Relaxed structures: Cmcm BaZnOS(010) on Pm-3m BaSnO3(100)

3 cells of BaZnOS(010) on 4 of BaSnO3(100), with [001] along [011]; the film is strained by −1.1% and −4.3% in the plane and +2.1% along its normal. The learned potential PET-MAD placed the film on the substrate, for up to three pairs of terminations. DFT then relaxed up to 6 Å on each side of the interface, with the rest of the substrate held and the rest of the film rigid, and the same atoms of each slab alone.

The interface (38 Ba, 78 O, 18 S, 20 Sn and 18 Zn atoms), relaxed in r2SCAN+rVV10:
172
Lattice="4.1233 4.1233 0 -8.2465 8.2465 0 0 0 53.76" pbc="T T F"
O 2.059 2.06 7.436
O -2.065 6.183 7.436
O 2.059 6.183 7.436
O -2.065 10.307 7.436
Ba -4.122 4.122 7.56
Ba 0.001 4.122 7.56
Ba -8.245 8.245 7.56
Ba -4.122 8.245 7.56
O 0 2.06 9.496
Sn 2.06 2.059 9.475
O -2.061 4.122 9.496
O 2.062 4.122 9.496
O -4.123 6.183 9.496
Sn -2.063 6.183 9.475
O 0 6.183 9.496
Sn 2.061 6.183 9.475
O -6.184 8.245 9.496
O -2.061 8.245 9.496
O -4.123 10.306 9.496
Sn -2.063 10.306 9.475
O -2.063 2.062 11.545
O 2.061 2.062 11.545
O -6.186 6.185 11.545
O -2.063 6.185 11.545
Ba -0.003 4.12 11.574
Ba 4.121 4.12 11.574
Ba -4.126 8.244 11.574
Ba -0.002 8.244 11.574
Sn -2.062 2.062 13.609
O 0 2.062 13.609
Sn 2.062 2.062 13.609
O -2.062 4.123 13.609
O 2.062 4.123 13.609
Sn -6.185 6.185 13.609
O -4.123 6.185 13.609
Sn -2.062 6.185 13.609
O 0 6.185 13.609
O -6.185 8.246 13.609
O -2.062 8.246 13.609
O -4.123 10.308 13.609
Ba 0 0 15.67
O -2.062 2.062 15.67
O 2.062 2.062 15.67
Ba -4.123 4.123 15.67
Ba 0 4.123 15.67
O -6.185 6.185 15.67
O -2.062 6.185 15.67
Ba -4.123 8.246 15.67
Sn -2.062 2.062 17.732
O 0 2.062 17.732
Sn 2.062 2.062 17.732
O -2.062 4.123 17.732
O 2.062 4.123 17.732
Sn -6.185 6.185 17.732
O -4.123 6.185 17.732
Sn -2.062 6.185 17.732
O 0 6.185 17.732
O -6.185 8.246 17.732
O -2.062 8.246 17.732
O -4.123 10.308 17.732
Ba 0 0 19.793
O -2.062 2.062 19.793
O 2.062 2.062 19.793
Ba -4.123 4.123 19.793
Ba 0 4.123 19.793
O -6.185 6.185 19.793
O -2.062 6.185 19.793
Ba -4.123 8.246 19.793
O -4.114 6.181 21.744
O -6.189 8.257 21.744
O -0.006 2.067 21.787
O -2.057 4.118 21.786
Sn -6.169 6.201 21.828
Sn -2.048 2.075 21.868
Sn 2.043 2.054 21.859
O 2.055 4.128 21.941
Sn -2.07 6.167 21.859
O 0.005 6.178 21.941
O -2.053 8.243 21.91
O -4.127 10.317 21.91
O -5.982 6.39 23.847
Ba -4.116 8.255 23.829
O 1.875 1.897 23.939
Ba 4.107 4.13 23.907
O -2.226 5.997 23.938
Ba 0.007 8.232 23.906
O -1.896 2.228 23.977
Ba 0.013 4.137 23.969
O -2.108 8.28 25.497
O -4.09 10.262 25.5
O 2.109 4.099 25.672
O -0.026 6.235 25.671
Sn -2.069 10.301 25.825
Sn -2.065 6.239 25.973
Sn 2.036 6.16 26.015
Sn -6.132 10.305 25.975
O -4.173 6.135 26.346
O -6.236 8.197 26.348
O 0.026 2.076 26.514
O -2.046 4.152 26.513
S 1.104 5.238 28.275
S -1.829 7.646 28.256
S -4.737 10.551 28.256
Ba -0.973 3.165 29.17
Ba -3.922 5.657 29.179
Ba -6.73 8.461 29.178
Zn -3.284 9.098 29.346
Zn 2.322 3.771 29.497
Zn -0.361 6.46 29.495
O -4.295 8.087 30.625
O -2.198 10.186 30.557
O 1.228 2.741 30.722
O 3.425 4.724 30.741
O -1.391 5.368 30.724
O 0.594 7.564 30.736
Zn -5.304 7.079 31.932
Zn 0.261 1.668 32.033
Zn -2.466 4.399 32.032
Ba 0.973 5.109 32.134
Ba -1.841 7.8 32.062
Ba -4.583 10.54 32.063
S -3.911 5.759 33.227
S -6.624 8.471 33.228
S -1.103 3.034 33.299
S 2.308 3.696 34.684
S -0.441 6.444 34.684
S -3.19 9.193 34.684
Ba 0.247 1.634 35.848
Ba -2.501 4.383 35.848
Ba -5.25 7.132 35.848
Zn 0.934 5.071 35.925
Zn -1.815 7.819 35.925
Zn -4.564 10.568 35.925
O -0.094 4.037 37.243
O 1.965 6.102 37.24
O -2.843 6.786 37.243
O -0.784 8.851 37.24
O -5.591 9.535 37.243
O -3.533 11.6 37.24
Zn -1.127 3.008 38.557
Ba 2.309 3.695 38.635
Zn -3.876 5.757 38.557
Ba -0.44 6.444 38.635
Zn -6.625 8.506 38.557
Ba -3.188 9.192 38.635
S 0.246 1.633 39.799
S -2.503 4.382 39.799
S -5.252 7.131 39.799
S 0.933 5.07 41.241
S -1.815 7.819 41.241
S -4.564 10.568 41.241
Ba -1.128 3.009 42.425
Ba -3.877 5.758 42.425
Ba -6.626 8.507 42.425
Zn 2.305 3.694 42.46
Zn -0.443 6.443 42.46
Zn -3.192 9.192 42.46
O 1.286 2.672 43.789
O 3.319 4.708 43.801
O -1.462 5.421 43.789
O 0.57 7.457 43.801
O -4.211 8.17 43.789
O -2.179 10.206 43.801
Zn 0.244 1.634 45.134
Zn -2.505 4.383 45.134
Ba 0.934 5.065 45.112
Zn -5.254 7.132 45.134
Ba -1.815 7.814 45.112
Ba -4.563 10.563 45.112
S -1.131 3.007 46.351
S -3.88 5.756 46.351
S -6.629 8.505 46.351

The strained slab of Cmcm BaZnOS(010) alone (18 Ba, 18 O, 18 S and 18 Zn atoms), relaxed in r2SCAN+rVV10:
72
Lattice="4.1233 4.1233 0 -8.2465 8.2465 0 0 0 32" pbc="T T F"
S 0.944 5.083 6.905
S -1.806 7.831 6.904
S -4.553 10.58 6.907
Ba -1.114 3.018 8.142
Zn 2.318 3.709 8.118
Ba -3.864 5.766 8.142
Zn -0.429 6.458 8.117
Ba -6.611 8.517 8.145
Zn -3.179 9.207 8.118
O 1.27 2.659 9.453
O 3.363 4.751 9.463
O -1.474 5.411 9.457
O 0.617 7.502 9.457
O -4.224 8.159 9.456
O -2.132 10.248 9.459
Zn 0.257 1.647 10.797
Zn -2.49 4.396 10.796
Ba 0.945 5.084 10.818
Zn -5.239 7.145 10.797
Ba -1.803 7.833 10.817
Ba -4.552 10.582 10.817
S -1.116 3.02 12.021
S -3.864 5.769 12.019
S -6.615 8.519 12.021
S 2.319 3.709 13.429
S -0.429 6.457 13.429
S -3.178 9.206 13.429
Ba 0.259 1.647 14.593
Ba -2.49 4.396 14.593
Ba -5.239 7.145 14.593
Zn 0.946 5.084 14.67
Zn -1.803 7.832 14.67
Zn -4.552 10.581 14.67
O -0.082 4.05 15.988
O 1.977 6.115 15.985
O -2.831 6.799 15.988
O -0.772 8.864 15.985
O -5.58 9.548 15.988
O -3.521 11.613 15.985
Zn -1.115 3.021 17.302
Zn -3.864 5.77 17.302
Zn -6.613 8.519 17.302
Ba 2.321 3.708 17.379
Ba -0.428 6.457 17.379
Ba -3.177 9.206 17.379
S 0.258 1.646 18.543
S -2.491 4.395 18.543
S -5.24 7.144 18.543
S 0.945 5.083 19.985
S -1.804 7.832 19.985
S -4.553 10.581 19.985
Ba -1.116 3.022 21.17
Zn 2.317 3.707 21.204
Ba -3.865 5.771 21.17
Zn -0.432 6.456 21.204
Ba -6.614 8.52 21.17
Zn -3.18 9.205 21.204
O 1.298 2.685 22.534
O 3.33 4.721 22.546
O -1.451 5.434 22.534
O 0.582 7.47 22.546
O -4.199 8.183 22.534
O -2.167 10.219 22.546
Zn 0.255 1.647 23.878
Zn -2.494 4.396 23.878
Ba 0.946 5.078 23.857
Zn -5.242 7.145 23.878
Ba -1.803 7.827 23.857
Ba -4.552 10.576 23.857
S -1.119 3.021 25.096
S -3.868 5.769 25.096
S -6.617 8.518 25.096

The interface (38 Ba, 78 O, 18 S, 20 Sn and 18 Zn atoms), relaxed in r2SCAN+rVV10:
172
Lattice="4.1233 4.1233 0 -8.2465 8.2465 0 0 0 53.76" pbc="T T F"
O -0.001 2.059 7.147
O -2.059 4.122 7.147
O 2.064 4.122 7.147
O -4.124 6.182 7.147
O -0.001 6.182 7.147
O -6.182 8.245 7.147
O -2.059 8.245 7.147
O -4.124 10.306 7.147
Sn 2.06 2.06 7.166
Sn -2.063 6.184 7.166
Sn 2.06 6.184 7.166
Sn -2.063 10.307 7.166
Ba -0.002 4.12 9.138
Ba -4.125 8.243 9.138
Ba -0.002 8.243 9.138
Ba -4.125 12.366 9.138
O 2.062 2.061 9.192
O -2.062 6.184 9.192
O 2.062 6.184 9.192
O -2.062 10.307 9.192
O 0.001 2.061 11.248
O -2.059 4.122 11.249
O 2.064 4.122 11.249
O -4.122 6.184 11.248
O 0.001 6.184 11.248
O -6.183 8.245 11.249
O -2.059 8.245 11.249
O -4.123 10.308 11.248
Sn -2.061 6.183 11.254
Sn 2.062 6.183 11.254
Sn -6.184 10.306 11.254
Sn -2.061 10.306 11.254
Ba 0 0 13.308
O -2.062 2.062 13.308
O 2.062 2.062 13.308
Ba -4.123 4.123 13.308
Ba 0 4.123 13.308
O -6.185 6.185 13.308
O -2.062 6.185 13.308
Ba -4.123 8.246 13.308
Sn -2.062 2.062 15.37
O 0 2.062 15.37
Sn 2.062 2.062 15.37
O -2.062 4.123 15.37
O 2.062 4.123 15.37
Sn -6.185 6.185 15.37
O -4.123 6.185 15.37
Sn -2.062 6.185 15.37
O 0 6.185 15.37
O -6.185 8.246 15.37
O -2.062 8.246 15.37
O -4.123 10.308 15.37
Ba 0 0 17.432
O -2.062 2.062 17.432
O 2.062 2.062 17.432
Ba -4.123 4.123 17.432
Ba 0 4.123 17.432
O -6.185 6.185 17.432
O -2.062 6.185 17.432
Ba -4.123 8.246 17.432
Sn -2.062 2.062 19.493
O 0 2.062 19.493
Sn 2.062 2.062 19.493
O -2.062 4.123 19.493
O 2.062 4.123 19.493
Sn -6.185 6.185 19.493
O -4.123 6.185 19.493
Sn -2.062 6.185 19.493
O 0 6.185 19.493
O -6.185 8.246 19.493
O -2.062 8.246 19.493
O -4.123 10.308 19.493
Ba 0.001 0.006 21.526
Ba -4.117 4.125 21.525
Ba -0.003 4.122 21.533
O -6.156 6.218 21.545
Ba -4.127 8.245 21.52
O 2.026 2.043 21.553
O -2.036 2.089 21.559
O -2.081 6.149 21.552
O -2.057 8.249 23.509
O -4.123 10.312 23.516
Sn 2.074 2.076 23.627
O 2.063 4.127 23.556
O -4.124 6.185 23.635
Sn -2.05 6.2 23.624
O 0.002 6.184 23.554
Sn 2.05 6.175 23.641
O -6.192 8.248 23.639
Sn -2.073 10.299 23.614
O 0 2.07 23.668
O -2.059 4.125 23.667
Ba -4.122 4.145 25.512
Ba -4.125 8.248 25.486
Ba -8.228 8.256 25.519
Ba -0.024 4.107 25.56
O 1.978 6.105 25.687
O -1.989 6.299 25.66
O -2.152 10.213 25.654
O -6.078 10.382 25.663
S 0.316 1.815 28.459
S -2.418 4.531 28.464
S -5.096 7.38 28.517
Ba 2.387 3.874 29.638
Ba -0.357 6.601 29.632
Ba -3.038 9.433 29.635
Zn -1.061 3.161 29.677
Zn -3.743 5.948 29.666
Zn -6.521 8.737 29.668
O -2.094 2.127 31.002
O 0.003 4.229 30.984
O -4.815 4.907 30.977
O -2.695 6.985 30.988
O -7.565 7.661 30.977
O -5.484 9.778 30.993
Zn 1.017 5.243 32.33
Ba -5.131 7.342 32.333
Zn -1.699 8.014 32.318
Zn -4.455 10.775 32.321
Ba 0.341 1.821 32.359
Ba -2.408 4.564 32.356
S -3.073 9.398 33.541
S 2.406 3.884 33.56
S -0.344 6.63 33.559
S -1.025 3.201 34.973
S -3.774 5.95 34.973
S -6.523 8.699 34.973
Ba 1.038 5.263 36.137
Ba -1.711 8.012 36.137
Ba -4.46 10.761 36.137
Zn 0.35 1.828 36.215
Zn -2.399 4.576 36.215
Zn -5.148 7.325 36.215
O -0.678 0.794 37.532
O 1.381 2.859 37.529
O -3.426 3.543 37.532
O -1.368 5.608 37.529
O -6.175 6.292 37.532
O -4.116 8.357 37.529
Zn 2.412 3.889 38.846
Zn -0.336 6.637 38.846
Zn -3.085 9.386 38.846
Ba -1.023 3.201 38.924
Ba -3.772 5.949 38.924
Ba -6.521 8.698 38.924
S 1.037 5.262 40.088
S -1.712 8.011 40.088
S -4.461 10.76 40.088
S 0.349 1.827 41.53
S -2.399 4.576 41.53
S -5.148 7.325 41.53
Zn -1.027 3.2 42.749
Ba 2.411 3.889 42.714
Zn -3.776 5.949 42.749
Ba -0.338 6.638 42.714
Zn -6.525 8.698 42.749
Ba -3.086 9.387 42.714
O -2.046 2.178 44.078
O -0.014 4.214 44.09
O -4.795 4.927 44.078
O -2.763 6.963 44.09
O -7.544 7.676 44.078
O -5.512 9.712 44.09
Ba 0.35 1.822 45.401
Ba -2.398 4.571 45.401
Zn 1.034 5.263 45.423
Ba -5.147 7.32 45.401
Zn -1.715 8.012 45.423
Zn -4.463 10.761 45.423
S 2.408 3.888 46.64
S -0.341 6.637 46.64
S -3.089 9.385 46.64
